Relaxed structures: Fm-3m NaCl(100) on P-3m1 CaMg2As2(10-11)

9 cells of NaCl(100) on 4 of CaMg2As2(10-11), with [01-3] along [1-210]; the film is strained by +3.4% and −2.8% in the plane and +0.1% along its normal. The learned potential PET-MAD placed the film on the substrate, for up to three pairs of terminations. DFT then relaxed up to 6 Å on each side of the interface, with the rest of the substrate held and the rest of the film rigid, and the same atoms of each slab alone.

The interface (48 As, 24 Ca, 63 Cl, 48 Mg and 63 Na atoms), relaxed in r2SCAN+rVV10:
246
Lattice="8.6709 0 0 -4.3354 16.0619 0 0 0 51.2" pbc="T T F"
Mg 2.166 3.81 6.879
Mg 6.502 3.81 6.879
Mg -0.001 11.841 6.879
Mg 4.334 11.841 6.879
As -0.001 5.143 7.312
As 4.335 5.143 7.312
As -2.169 13.174 7.312
As 2.167 13.174 7.312
Ca 2.167 7.335 7.679
Ca 6.502 7.335 7.679
Ca -0.001 15.366 7.679
Ca 4.335 15.366 7.679
As 2.166 1.392 7.857
As 6.501 1.392 7.857
As -0.002 9.423 7.857
As 4.334 9.423 7.857
Mg -0.001 2.651 8.675
Mg 4.334 2.651 8.675
Mg -2.169 10.682 8.675
Mg 2.167 10.682 8.675
Mg -0.001 5.541 9.931
Mg 4.335 5.541 9.931
Mg -2.168 13.572 9.931
Mg 2.167 13.572 9.931
As 2.166 6.877 10.656
As 6.502 6.877 10.656
As -0.002 14.908 10.656
As 4.334 14.908 10.656
Ca 2.167 1.017 10.939
Ca 6.503 1.017 10.939
Ca 0 9.048 10.939
Ca 4.335 9.048 10.939
As -0.001 3.16 11.254
As 4.335 3.16 11.254
As -2.168 11.191 11.254
As 2.167 11.191 11.254
Mg 2.168 4.477 11.939
Mg 6.503 4.477 11.939
Mg 0 12.508 11.939
Mg 4.335 12.508 11.939
Mg 2.168 7.329 13.263
Mg 6.503 7.329 13.263
Mg 0 15.36 13.263
Mg 4.335 15.36 13.263
As 2.168 0.606 13.986
As 6.503 0.606 13.986
As 0 8.637 13.986
As 4.335 8.637 13.986
Ca 0 2.765 14.26
Ca 4.335 2.765 14.26
Ca -2.168 10.796 14.26
Ca 2.168 10.796 14.26
As 2.168 4.924 14.535
As 6.503 4.924 14.535
As 0 12.955 14.535
As 4.335 12.955 14.535
Mg 0 6.232 15.258
Mg 4.335 6.232 15.258
Mg -2.168 14.263 15.258
Mg 2.168 14.263 15.258
Mg 2.168 1.053 16.582
Mg 6.503 1.053 16.582
Mg 0 9.084 16.582
Mg 4.335 9.084 16.582
As 0 2.362 17.305
As 4.335 2.362 17.305
As -2.168 10.393 17.305
As 2.168 10.393 17.305
Ca 2.168 4.52 17.579
Ca 6.503 4.52 17.579
Ca 0 12.551 17.579
Ca 4.335 12.551 17.579
As 0 6.679 17.854
As 4.335 6.679 17.854
As -2.168 14.71 17.854
As 2.168 14.71 17.854
Mg 2.168 7.988 18.577
Mg 6.503 7.988 18.577
Mg 0 16.019 18.577
Mg 4.335 16.019 18.577
Mg 0 2.808 19.901
Mg 4.335 2.808 19.901
Mg -2.168 10.839 19.901
Mg 2.168 10.839 19.901
As 2.172 4.128 20.605
As 6.513 4.132 20.63
As -0.012 12.163 20.61
As 4.324 12.153 20.593
Ca 0.019 6.272 20.926
Ca 4.351 6.253 20.939
Ca -2.199 14.29 20.914
Ca 2.147 14.309 20.895
As -0.007 0.4 21.158
As 4.342 0.414 21.155
As -2.166 8.446 21.176
As 2.158 8.428 21.177
Mg 2.156 1.722 21.853
Mg 6.525 1.748 21.923
Mg 0.014 9.792 21.936
Mg 4.307 9.763 21.891
Mg 2.245 4.606 23.201
Mg -0.09 12.638 23.224
Mg 4.269 12.652 23.174
Mg 6.572 4.592 23.269
As 2.106 14.008 23.942
As 0.074 5.93 24.038
Ca -0.088 15.984 24.045
As 4.38 5.81 24.111
Ca 6.517 7.97 24.068
As -2.272 13.887 24.058
Ca 2.227 7.986 24.203
Ca 4.312 16.06 24.169
As 2.216 2.075 24.433
As 6.652 2.169 24.53
As 4.208 10.156 24.483
As -0.039 10.24 24.552
Mg 4.415 3.297 25.057
Mg 0.194 3.542 25.114
Mg -2.323 11.435 25.094
Mg 2.112 11.67 25.064
Na 0.366 6.631 27.37
Na 4.908 13.865 27.371
Na 1.437 15.359 27.443
Cl 8.246 0.299 27.462
Na 2.102 1.29 27.453
Cl 1.001 3.932 27.516
Cl 3.056 7.573 27.506
Cl 2.147 12.62 27.507
Cl 4.495 2.51 27.58
Na 3.865 5.131 27.633
Cl -3.046 11.308 27.596
Cl -1.157 14.774 27.636
Na 7.09 3.022 27.693
Cl 6.477 5.833 27.674
Na 5.791 8.498 27.749
Na 2.401 10.013 27.801
Na -0.479 11.999 27.767
Cl -0.198 9.225 27.929
Cl 4.579 13.817 30.323
Cl 1.222 15.606 30.311
Na 8.165 0.404 30.372
Cl 2.082 1.328 30.352
Na 4.681 2.214 30.418
Cl 7.319 3.054 30.401
Na 1.287 3.975 30.403
Cl 3.93 4.891 30.399
Na 6.612 5.783 30.407
Cl 0.588 6.611 30.409
Na 3.189 7.535 30.418
Cl 2.62 10.247 30.447
Na 5.305 11.179 30.425
Na 1.958 12.927 30.44
Na -1.44 14.736 30.388
Cl 5.833 8.467 30.454
Na -0.117 9.29 30.53
Cl -0.691 12.058 30.465
Cl 8.11 0.422 33.195
Na 2.089 1.314 33.195
Cl 4.738 2.207 33.195
Na 7.387 3.099 33.195
Cl 1.366 3.991 33.195
Na 4.016 4.884 33.195
Cl 6.665 5.776 33.195
Na 0.643 6.668 33.195
Cl 3.293 7.561 33.195
Na 5.942 8.453 33.195
Cl -0.079 9.345 33.195
Na 2.57 10.238 33.195
Cl 5.22 11.13 33.195
Na -0.802 12.022 33.195
Cl 1.848 12.915 33.195
Na 4.497 13.807 33.195
Cl -1.524 14.699 33.195
Na 1.125 15.592 33.195
Na 8.11 0.422 35.972
Cl 2.089 1.314 35.972
Na 4.738 2.207 35.972
Cl 7.387 3.099 35.972
Na 1.366 3.991 35.972
Cl 4.016 4.884 35.972
Na 6.665 5.776 35.972
Cl 0.643 6.668 35.972
Na 3.293 7.561 35.972
Cl 5.942 8.453 35.972
Na -0.079 9.345 35.972
Cl 2.57 10.238 35.972
Na 5.22 11.13 35.972
Cl -0.802 12.022 35.972
Na 1.848 12.915 35.972
Cl 4.497 13.807 35.972
Na -1.524 14.699 35.972
Cl 1.125 15.592 35.972
Cl 8.11 0.422 38.75
Na 2.089 1.314 38.75
Cl 4.738 2.207 38.75
Na 7.387 3.099 38.75
Cl 1.366 3.991 38.75
Na 4.016 4.884 38.75
Cl 6.665 5.776 38.75
Na 0.643 6.668 38.75
Cl 3.293 7.561 38.75
Na 5.942 8.453 38.75
Cl -0.079 9.345 38.75
Na 2.57 10.238 38.75
Cl 5.22 11.13 38.75
Na -0.802 12.022 38.75
Cl 1.848 12.915 38.75
Na 4.497 13.807 38.75
Cl -1.524 14.699 38.75
Na 1.125 15.592 38.75
Na 8.12 0.429 41.544
Cl 2.089 1.315 41.514
Na 4.748 2.214 41.544
Cl 7.388 3.1 41.514
Na 1.376 3.998 41.544
Cl 4.016 4.885 41.514
Na 6.675 5.783 41.544
Cl 0.644 6.67 41.514
Na 3.303 7.568 41.544
Cl 5.943 8.454 41.514
Na -0.069 9.352 41.544
Cl 2.571 10.239 41.514
Na 5.23 11.137 41.544
Cl -0.801 12.024 41.514
Na 1.858 12.922 41.544
Cl 4.498 13.808 41.514
Na -1.514 14.707 41.544
Cl 1.126 15.593 41.514
Na 2.09 1.316 44.249
Na 7.389 3.101 44.249
Na 4.017 4.886 44.249
Na 0.645 6.67 44.249
Na 5.944 8.455 44.249
Na 2.571 10.24 44.249
Na -0.8 12.024 44.249
Na 4.498 13.809 44.249
Na 1.126 15.594 44.249
Cl 8.11 0.422 44.355
Cl 4.738 2.207 44.355
Cl 1.366 3.991 44.355
Cl 6.665 5.776 44.355
Cl 3.293 7.561 44.355
Cl -0.079 9.346 44.355
Cl 5.22 11.13 44.355
Cl 1.848 12.915 44.355
Cl -1.524 14.699 44.355

The strained slab of Fm-3m NaCl(100) alone (63 Cl and 63 Na atoms), relaxed in r2SCAN+rVV10:
126
Lattice="8.6709 0 0 -4.3354 16.0619 0 0 0 30.24" pbc="T T F"
Cl 8.107 0.426 6.744
Cl 4.735 2.211 6.744
Cl 1.364 3.995 6.744
Cl 6.661 5.78 6.742
Cl 3.287 7.57 6.74
Cl -0.084 9.349 6.745
Cl 5.218 11.134 6.739
Cl 1.844 12.914 6.742
Cl -1.526 14.704 6.744
Na 2.085 1.318 6.849
Na 7.385 3.105 6.85
Na 4.011 4.892 6.848
Na 0.638 6.672 6.85
Na 5.939 8.46 6.846
Na 2.568 10.234 6.846
Na -0.806 12.027 6.847
Na 1.124 15.596 6.849
Na 4.495 13.808 6.851
Na 8.106 0.426 9.545
Na 4.734 2.212 9.541
Na 1.366 3.994 9.544
Na 6.662 5.78 9.543
Na 3.289 7.566 9.542
Na -0.081 9.349 9.543
Na 5.219 11.134 9.539
Na 1.842 12.918 9.54
Na -1.53 14.701 9.542
Cl 2.085 1.318 9.579
Cl 7.383 3.103 9.578
Cl 4.014 4.891 9.577
Cl 0.64 6.672 9.577
Cl 5.939 8.457 9.576
Cl 2.568 10.242 9.576
Cl -0.807 12.025 9.577
Cl 4.492 13.809 9.576
Cl 1.121 15.595 9.578
Cl 8.106 0.426 12.341
Na 2.085 1.318 12.341
Cl 4.734 2.211 12.341
Na 7.383 3.103 12.341
Cl 1.362 3.995 12.341
Na 4.011 4.888 12.341
Cl 6.661 5.78 12.341
Na 0.639 6.672 12.341
Cl 3.289 7.565 12.341
Na 5.938 8.457 12.341
Cl -0.083 9.349 12.341
Na 2.566 10.242 12.341
Cl 5.216 11.134 12.341
Na -0.806 12.026 12.341
Cl 1.844 12.919 12.341
Na 4.493 13.811 12.341
Cl -1.528 14.703 12.341
Na 1.121 15.596 12.341
Na 8.106 0.426 15.119
Cl 2.085 1.318 15.119
Na 4.734 2.211 15.119
Cl 7.383 3.103 15.119
Na 1.362 3.995 15.119
Cl 4.011 4.888 15.119
Na 6.661 5.78 15.119
Cl 0.639 6.672 15.119
Na 3.289 7.565 15.119
Cl 5.938 8.457 15.119
Na -0.083 9.349 15.119
Cl 2.566 10.242 15.119
Na 5.216 11.134 15.119
Cl -0.806 12.026 15.119
Na 1.844 12.919 15.119
Cl 4.493 13.811 15.119
Na -1.528 14.703 15.119
Cl 1.121 15.596 15.119
Cl 8.106 0.426 17.896
Na 2.085 1.318 17.896
Cl 4.734 2.211 17.896
Na 7.383 3.103 17.896
Cl 1.362 3.995 17.896
Na 4.011 4.888 17.896
Cl 6.661 5.78 17.896
Na 0.639 6.672 17.896
Cl 3.289 7.565 17.896
Na 5.938 8.457 17.896
Cl -0.083 9.349 17.896
Na 2.566 10.242 17.896
Cl 5.216 11.134 17.896
Na -0.806 12.026 17.896
Cl 1.844 12.919 17.896
Na 4.493 13.811 17.896
Cl -1.528 14.703 17.896
Na 1.121 15.596 17.896
Na 8.117 0.433 20.691
Cl 2.085 1.319 20.661
Na 4.745 2.218 20.691
Cl 7.384 3.104 20.661
Na 1.373 4.002 20.691
Cl 4.012 4.889 20.661
Na 6.671 5.787 20.691
Cl 0.64 6.673 20.661
Na 3.299 7.572 20.691
Cl 5.939 8.458 20.661
Na -0.073 9.356 20.691
Cl 2.567 10.243 20.661
Na 5.226 11.141 20.691
Cl -0.805 12.027 20.661
Na 1.854 12.926 20.691
Cl 4.494 13.812 20.661
Na -1.518 14.71 20.691
Cl 1.122 15.597 20.661
Na 2.086 1.32 23.396
Na 7.385 3.105 23.396
Na 4.013 4.889 23.396
Na 0.641 6.674 23.396
Na 5.939 8.459 23.396
Na 2.567 10.243 23.396
Na -0.805 12.028 23.396
Na 4.494 13.813 23.396
Na 1.122 15.597 23.396
Cl 8.106 0.426 23.501
Cl 4.734 2.211 23.501
Cl 1.362 3.995 23.501
Cl 6.661 5.78 23.501
Cl 3.289 7.565 23.501
Cl -0.083 9.349 23.501
Cl 5.216 11.134 23.501
Cl 1.844 12.919 23.501
Cl -1.528 14.703 23.501
